Relaxed structures from a DFT study of a single Cu adatom on W(110) with Zr in a quarter of its top layer

They can include metastable forms and reference structures, such as a clean host or a free molecule. Learned potentials proposed many of the starting structures, and made any amorphous part.

A clean slab (W60Zr4), relaxed in r2SCAN+rVV10 with the first 32 atoms held:
64
Lattice="10.9521 0 0 -3.6507 10.3257 0 0 0 22.2" pbc="T T F"
W 0 0 2
W 2.738 0 2
W 5.476 0 2
W 8.214 0 2
W -0.913 2.581 2
W 1.825 2.581 2
W 4.563 2.581 2
W 7.301 2.581 2
W -1.825 5.163 2
W 0.913 5.163 2
W 3.651 5.163 2
W 6.389 5.163 2
W -2.738 7.744 2
W 0 7.744 2
W 2.738 7.744 2
W 5.476 7.744 2
W 0.913 1.291 4.236
W 3.651 1.291 4.236
W 6.389 1.291 4.236
W 9.127 1.291 4.236
W 0 3.872 4.236
W 2.738 3.872 4.236
W 5.476 3.872 4.236
W 8.214 3.872 4.236
W -0.913 6.454 4.236
W 1.825 6.454 4.236
W 4.563 6.454 4.236
W 7.301 6.454 4.236
W -1.825 9.035 4.236
W 0.913 9.035 4.236
W 3.651 9.035 4.236
W 6.389 9.035 4.236
W 2.712 0.018 6.484
W 8.188 0.018 6.484
W -0.887 2.563 6.484
W 1.832 2.591 6.455
W 4.589 2.563 6.484
W 7.308 2.591 6.455
W 0.887 5.181 6.484
W 3.644 5.154 6.455
W 6.363 5.181 6.484
W 9.12 5.154 6.455
W -2.712 7.726 6.484
W 2.764 7.726 6.484
W 0.007 7.754 6.455
W 5.483 7.754 6.455
W 1.819 10.316 6.455
W 7.295 10.316 6.455
W 3.651 1.291 8.605
W 9.127 1.291 8.605
W 0 3.872 8.605
W 2.738 3.872 8.617
W 5.476 3.872 8.605
W 8.214 3.872 8.617
W 1.825 6.454 8.605
W 7.301 6.454 8.605
W -1.825 9.035 8.605
W 0.913 9.035 8.617
W 3.651 9.035 8.605
W 6.389 9.035 8.617
Zr 0.913 1.291 8.986
Zr 6.389 1.291 8.986
Zr -0.913 6.454 8.986
Zr 4.563 6.454 8.986

A clean slab (W60Zr4), relaxed in PBEsol with the first 32 atoms held:
64
Lattice="10.9275 0 0 -3.6425 10.3025 0 0 0 22.1501" pbc="T T F"
W 0 0 1.995
W 2.732 0 1.995
W 5.464 0 1.995
W 8.196 0 1.995
W -0.911 2.576 1.995
W 1.821 2.576 1.995
W 4.553 2.576 1.995
W 7.285 2.576 1.995
W -1.821 5.151 1.995
W 0.911 5.151 1.995
W 3.642 5.151 1.995
W 6.374 5.151 1.995
W -2.732 7.727 1.995
W 0 7.727 1.995
W 2.732 7.727 1.995
W 5.464 7.727 1.995
W 0.911 1.288 4.226
W 3.643 1.288 4.226
W 6.374 1.288 4.226
W 9.106 1.288 4.226
W 0 3.863 4.226
W 2.732 3.863 4.226
W 5.464 3.863 4.226
W 8.196 3.863 4.226
W -0.911 6.439 4.226
W 1.821 6.439 4.226
W 4.553 6.439 4.226
W 7.285 6.439 4.226
W -1.821 9.015 4.226
W 0.911 9.015 4.226
W 3.643 9.015 4.226
W 6.374 9.015 4.226
W 1.827 2.584 6.439
W 7.29 2.584 6.439
W 3.637 5.143 6.439
W 9.101 5.143 6.439
W 0.006 7.735 6.439
W 5.469 7.735 6.439
W 1.816 10.295 6.439
W 7.279 10.295 6.439
W 2.707 0.017 6.465
W 8.171 0.017 6.465
W -0.886 2.558 6.465
W 4.578 2.558 6.465
W 0.886 5.169 6.465
W 6.35 5.169 6.465
W -2.707 7.71 6.465
W 2.757 7.71 6.465
W 3.643 1.288 8.577
W 9.106 1.288 8.577
W 0 3.863 8.577
W 2.732 3.863 8.591
W 5.464 3.863 8.577
W 8.196 3.863 8.591
W 1.821 6.439 8.577
W 7.285 6.439 8.577
W -1.821 9.015 8.577
W 0.911 9.015 8.591
W 3.643 9.015 8.577
W 6.374 9.015 8.591
Zr 0.911 1.288 8.941
Zr 6.374 1.288 8.941
Zr -0.911 6.439 8.941
Zr 4.553 6.439 8.941

A clean slab (W60Zr4), relaxed in RPBE with the first 32 atoms held:
64
Lattice="11.0765 0 0 -3.6922 10.443 0 0 0 22.4522" pbc="T T F"
W 0 0 2.023
W 2.769 0 2.023
W 5.538 0 2.023
W 8.307 0 2.023
W -0.923 2.611 2.023
W 1.846 2.611 2.023
W 4.615 2.611 2.023
W 7.384 2.611 2.023
W -1.846 5.222 2.023
W 0.923 5.222 2.023
W 3.692 5.222 2.023
W 6.461 5.222 2.023
W -2.769 7.832 2.023
W 0 7.832 2.023
W 2.769 7.832 2.023
W 5.538 7.832 2.023
W 0.923 1.305 4.284
W 3.692 1.305 4.284
W 6.461 1.305 4.284
W 9.23 1.305 4.284
W 0 3.916 4.284
W 2.769 3.916 4.284
W 5.538 3.916 4.284
W 8.307 3.916 4.284
W -0.923 6.527 4.284
W 1.846 6.527 4.284
W 4.615 6.527 4.284
W 7.384 6.527 4.284
W -1.846 9.138 4.284
W 0.923 9.138 4.284
W 3.692 9.138 4.284
W 6.461 9.138 4.284
W 1.853 2.62 6.528
W 7.391 2.62 6.528
W 3.685 5.212 6.528
W 9.224 5.212 6.528
W 0.007 7.842 6.528
W 5.545 7.842 6.528
W 1.839 10.434 6.528
W 7.378 10.434 6.528
W 2.742 0.019 6.557
W 8.28 0.019 6.557
W -0.896 2.591 6.557
W 4.642 2.591 6.557
W 0.896 5.241 6.557
W 6.434 5.241 6.557
W -2.742 7.813 6.557
W 2.796 7.813 6.557
W 3.692 1.305 8.696
W 9.23 1.305 8.696
W 0 3.916 8.696
W 2.769 3.916 8.709
W 5.538 3.916 8.696
W 8.307 3.916 8.709
W 1.846 6.527 8.696
W 7.384 6.527 8.696
W -1.846 9.138 8.696
W 0.923 9.138 8.709
W 3.692 9.138 8.696
W 6.461 9.138 8.709
Zr 0.923 1.305 9.075
Zr 6.461 1.305 9.075
Zr -0.923 6.527 9.075
Zr 4.615 6.527 9.075
